Relaxed structures from a DFT study of these cases:
- ZrCl4 adsorbed on amorphous Si3N4 with 4.3 NH2 and 4.3 NH per nm²
- the reaction N-H* + ZrCl4 → N-ZrCl3* + HCl on amorphous Si3N4 with 4.3 NH2 and 4.3 NH per nm²
- the reaction ZrCl4 → ZrCl3* + Cl* on amorphous Si3N4 with 4.3 NH2 and 4.3 NH per nm²

They can include metastable forms and reference structures, such as a clean host or a free molecule. Learned potentials proposed many of the starting structures, and made any amorphous part.

A slab (H28N46Si31), relaxed in r2SCAN+rVV10 with the first 39 atoms held:
105
Lattice="10.7284 0 0 0.5929 10.8538 0 0 0 27.5" pbc="T T F"
H 2.188 4.547 6
H 5.754 2.33 6.18
H 10.494 4.26 6.169
H 3.997 7.335 6.398
H 6.981 8.052 6.418
H 3.483 2.948 6.589
H 6.258 10.457 6.727
H 5.228 4.858 6.786
Si 1.007 4.578 6.898
H 1.956 8.568 7.009
H 10.335 1.802 7.178
N 3.734 6.919 7.282
Si 5.192 1.868 7.478
N 3.711 2.662 7.536
N 8.811 6.255 7.483
H 2.967 10.382 7.474
N 5.474 0.144 7.553
H 8.732 0.884 7.606
H 11.187 8.916 7.608
N 0.959 6.191 7.706
Si 7.428 7.49 7.714
N 8.138 0.096 7.828
Si 4.791 5.75 7.882
Si 2.231 7.385 7.867
N 10.335 8.554 8.019
N 1.193 3.546 8.276
Si 10.277 6.88 8.401
N 3.258 10.443 8.433
Si 10.619 2.415 8.501
N 6.178 6.616 8.522
Si 6.696 0.455 8.708
N 6.376 2.136 8.84
Si 2.89 3.427 8.774
Si 9.291 9.658 8.783
Si 8.696 4.95 8.914
N 7.897 8.588 8.904
N 9.094 3.269 8.985
N 3.942 4.813 9.137
N 2.371 7.853 9.543
Si 2.208 0.774 9.622
N 0.488 1.076 9.574
Si 3.514 9.248 9.625
Si 7.543 2.99 9.781
N 9.814 5.948 9.779
N 7.288 4.706 9.929
N 3.051 2.238 10.013
N 5.031 8.659 10.061
Si 6.726 8.966 10.138
Si 6.478 6.212 10.219
N 7.03 10.662 10.288
N 9.594 10.409 10.409
Si 3.963 5.056 10.838
N 3.314 10.512 10.827
Si 10.524 0.114 10.961
Si 1.937 7.023 11.113
N 7.15 7.592 11.132
N 8.108 2.132 11.176
Si 7.734 0.376 11.29
N 2.332 5.298 11.3
N 5.065 6.254 11.257
Si 10.006 5.654 11.432
N 4.647 3.713 11.616
Si 4.691 7.904 11.63
Si 3.609 2.405 11.652
N 10.55 4.03 11.748
N 11.081 6.939 11.826
N 0.862 9.531 11.782
Si 9.527 2.645 12.17
N 3.027 7.924 12.151
N 10.562 1.252 12.287
Si 4.213 10.581 12.302
N 4.533 1.151 12.386
H 5.222 3.927 12.418
Si 1.434 4.2 12.379
N 8.646 5.805 12.45
N 2.206 2.659 12.622
N 5.219 9.228 12.625
Si 7.847 7.286 12.669
Si 10.623 8.381 12.672
N 7.309 0.252 12.929
Si 2.106 9.23 12.939
Si 6.038 1.228 13.149
H 8.466 5.037 13.086
N 8.992 8.475 13.08
Si 1.278 1.328 13.318
H 8.636 9.412 13.318
N 2.865 10.71 13.398
H 5.569 9.042 13.557
N 8.929 3.035 13.763
H 6.036 6.426 13.942
N 1.282 4.802 14.008
N 6.716 7.174 13.976
N 0.966 8.589 14.035
H 0.904 5.739 14.072
H 8.762 2.164 14.262
N 5.988 2.421 14.319
H 9.646 3.53 14.286
H 2.143 4.772 14.541
H 5.122 2.833 14.627
H 6.829 2.882 14.637
H 1.117 7.941 14.79
N 0.869 1.698 14.931
H 7.118 7.228 14.901
H 0.884 2.655 15.247
H 1.106 1.038 15.652
